Relaxed crystal structures

Gd2OsIn8 (P4/mmm), relaxed in r2SCAN:
{"group": "P4/mmm", "cell": {"a": 4.63, "c": 12.196}, "sites": [["Gd", "2g", 0, 0, 0.3065], ["Os", "1a", 0, 0, 0], ["In", "2e", 0, 0.5, 0.5], ["In", "2h", 0.5, 0.5, 0.3082], ["In", "4i", 0, 0.5, 0.1212]]}

La2PdIn8 (P4/mmm), relaxed in r2SCAN:
{"group": "P4/mmm", "cell": {"a": 4.763, "c": 12.377}, "sites": [["La", "2g", 0, 0, 0.3079], ["Pd", "1a", 0, 0, 0], ["In", "2e", 0, 0.5, 0.5], ["In", "2h", 0.5, 0.5, 0.3043], ["In", "4i", 0, 0.5, 0.1208]]}

Ce2PtIn8 (P4/mmm), relaxed in r2SCAN:
{"group": "P4/mmm", "cell": {"a": 4.726, "c": 12.201}, "sites": [["Ce", "2g", 0, 0, 0.3082], ["Pt", "1a", 0, 0, 0], ["In", "2e", 0, 0.5, 0.5], ["In", "2h", 0.5, 0.5, 0.3065], ["In", "4i", 0, 0.5, 0.1232]]}

Lu2PtIn8 (P4/mmm), no spin, relaxed in r2SCAN:
{"group": "P4/mmm", "cell": {"a": 4.621, "c": 11.936}, "sites": [["Lu", "2g", 0, 0, 0.312], ["Pt", "1a", 0, 0, 0], ["In", "2e", 0, 0.5, 0.5], ["In", "2h", 0.5, 0.5, 0.3087], ["In", "4i", 0, 0.5, 0.1284]]}

Lu2RhIn8 (P4/mmm), relaxed in r2SCAN:
{"group": "P4/mmm", "cell": {"a": 4.579, "c": 11.976}, "sites": [["Lu", "2g", 0, 0, 0.3103], ["Rh", "1a", 0, 0, 0], ["In", "2e", 0, 0.5, 0.5], ["In", "2h", 0.5, 0.5, 0.3081], ["In", "4i", 0, 0.5, 0.1247]]}

Sc2PtIn8 (P4/mmm), relaxed in r2SCAN:
{"group": "P4/mmm", "cell": {"a": 4.569, "c": 11.824}, "sites": [["Sc", "2g", 0, 0, 0.3141], ["Pt", "1a", 0, 0, 0], ["In", "2e", 0, 0.5, 0.5], ["In", "2h", 0.5, 0.5, 0.3105], ["In", "4i", 0, 0.5, 0.131]]}

Zr2RhIn8 (P4/mmm), relaxed in r2SCAN:
{"group": "P4/mmm", "cell": {"a": 4.536, "c": 11.706}, "sites": [["Zr", "2g", 0, 0, 0.3141], ["Rh", "1a", 0, 0, 0], ["In", "2e", 0, 0.5, 0.5], ["In", "2h", 0.5, 0.5, 0.3112], ["In", "4i", 0, 0.5, 0.1277]]}

Zr2PtIn8 (P4/mmm), relaxed in r2SCAN:
{"group": "P4/mmm", "cell": {"a": 4.554, "c": 11.803}, "sites": [["Zr", "2g", 0, 0, 0.3209], ["Pt", "1a", 0, 0, 0], ["In", "2e", 0, 0.5, 0.5], ["In", "2h", 0.5, 0.5, 0.3118], ["In", "4i", 0, 0.5, 0.1314]]}

Hf2RhIn8 (P4/mmm), relaxed in r2SCAN:
{"group": "P4/mmm", "cell": {"a": 4.534, "c": 11.645}, "sites": [["Hf", "2g", 0, 0, 0.3121], ["Rh", "1a", 0, 0, 0], ["In", "2e", 0, 0.5, 0.5], ["In", "2h", 0.5, 0.5, 0.3115], ["In", "4i", 0, 0.5, 0.1287]]}

Zr2NiIn8 (P4/mmm), no spin, relaxed in r2SCAN:
{"group": "P4/mmm", "cell": {"a": 4.474, "c": 11.824}, "sites": [["Zr", "2g", 0, 0, 0.3176], ["Ni", "1a", 0, 0, 0], ["In", "2e", 0, 0.5, 0.5], ["In", "2h", 0.5, 0.5, 0.3073], ["In", "4i", 0, 0.5, 0.124]]}

Zr2NiIn8 (P4/mmm), relaxed in r2SCAN:
{"group": "P4/mmm", "cell": {"a": 4.475, "c": 11.819}, "sites": [["Zr", "2g", 0, 0, 0.3176], ["Ni", "1a", 0, 0, 0], ["In", "2e", 0, 0.5, 0.5], ["In", "2h", 0.5, 0.5, 0.3074], ["In", "4i", 0, 0.5, 0.124]]}

Zr2PdIn8 (P4/mmm), no spin, relaxed in r2SCAN:
{"group": "P4/mmm", "cell": {"a": 4.581, "c": 11.653}, "sites": [["Zr", "2g", 0, 0, 0.3177], ["Pd", "1a", 0, 0, 0], ["In", "2e", 0, 0.5, 0.5], ["In", "2h", 0.5, 0.5, 0.3119], ["In", "4i", 0, 0.5, 0.1311]]}

Zr2CuIn8 (P4/mmm), no spin, relaxed in r2SCAN:
{"group": "P4/mmm", "cell": {"a": 4.388, "c": 12.579}, "sites": [["Zr", "2g", 0, 0, 0.3236], ["Cu", "1a", 0, 0, 0], ["In", "2e", 0, 0.5, 0.5], ["In", "2h", 0.5, 0.5, 0.311], ["In", "4i", 0, 0.5, 0.1266]]}

Zr2RuIn8 (P4/mmm), relaxed in r2SCAN:
{"group": "P4/mmm", "cell": {"a": 4.518, "c": 11.817}, "sites": [["Zr", "2g", 0, 0, 0.3113], ["Ru", "1a", 0, 0, 0], ["In", "2e", 0, 0.5, 0.5], ["In", "2h", 0.5, 0.5, 0.312], ["In", "4i", 0, 0.5, 0.1265]]}
